Relaxed point defects in YVO4 (I41/amd)

Each is one defect in a periodic cell, named by the atoms that it adds and removes. Nearby atoms may have rearranged, and its site needn't be the most stable one. Unless it was free, the lattice is the bulk crystal's, which may come from another functional.

One O vacancy (O47V12Y12), relaxed in r2SCAN+rVV10:
71
Lattice="-7.1037 7.1037 0 3.5519 -3.5519 -9.4119 -17.7593 3.5519 3.1373" pbc="T T T"
V 0.001 -1.737 -8.659
Y -3.557 1.859 -8.656
O -3.567 -0.403 -8.156
O -0.04 -0.424 -7.578
O -7.09 4.054 -7.566
O -7.103 -0.456 -7.538
V -3.563 -1.719 -7.076
Y -7.112 1.808 -7.082
O -9.352 1.809 -6.598
O -11.977 1.87 -6.6
O -4.871 1.85 -6.606
O -2.25 1.851 -6.608
O -19.075 5.377 -5.992
O -16.447 5.359 -5.978
O -11.978 5.362 -5.976
O -9.354 5.384 -5.993
Y 0.001 -1.748 -5.526
V -10.665 1.829 -5.506
V -3.56 1.842 -5.515
Y -14.211 5.382 -5.478
O -14.206 0.58 -5.153
O -7.112 0.492 -5.032
O -7.119 3.113 -5.034
O -10.678 0.512 -4.423
O -3.562 0.518 -4.438
O -10.627 3.135 -4.414
O -3.56 3.139 -4.407
Y -17.769 5.368 -3.954
V -14.198 1.727 -3.875
V -7.116 1.808 -3.938
Y -10.657 5.373 -3.945
O -15.519 5.348 -3.464
O -8.42 5.334 -3.481
O -5.794 5.329 -3.468
O -12.904 5.352 -3.464
O -5.8 1.815 -2.858
O -8.419 1.81 -2.839
O -15.545 1.911 -2.847
O -12.866 1.897 -2.813
Y -10.663 1.814 -2.351
Y -3.559 1.824 -2.38
V -7.11 5.325 -2.392
V -14.211 5.355 -2.363
O -17.773 4.047 -1.916
O -10.658 4.053 -1.88
O -17.757 6.671 -1.913
O -10.65 6.679 -1.902
O -7.114 4.039 -1.271
O -14.21 6.68 -1.294
O -7.111 6.652 -1.327
O -14.204 4.074 -1.243
Y -14.207 1.834 -0.8
Y -7.108 1.815 -0.794
V -17.763 5.357 -0.832
V -10.658 5.371 -0.803
O -11.966 1.757 -0.26
O -9.351 1.761 -0.281
O -4.863 1.795 -0.338
O -2.237 1.855 -0.337
O -19.075 5.363 0.258
O -16.451 5.356 0.26
O -11.968 5.372 0.29
O -9.348 5.365 0.286
Y -14.208 5.384 0.774
V -17.757 8.859 0.821
O -14.2 7.626 1.241
O -14.211 3.137 1.256
O -21.326 7.614 1.25
O -17.757 7.574 1.984
Y -17.762 5.308 2.264
V -21.311 8.924 2.337
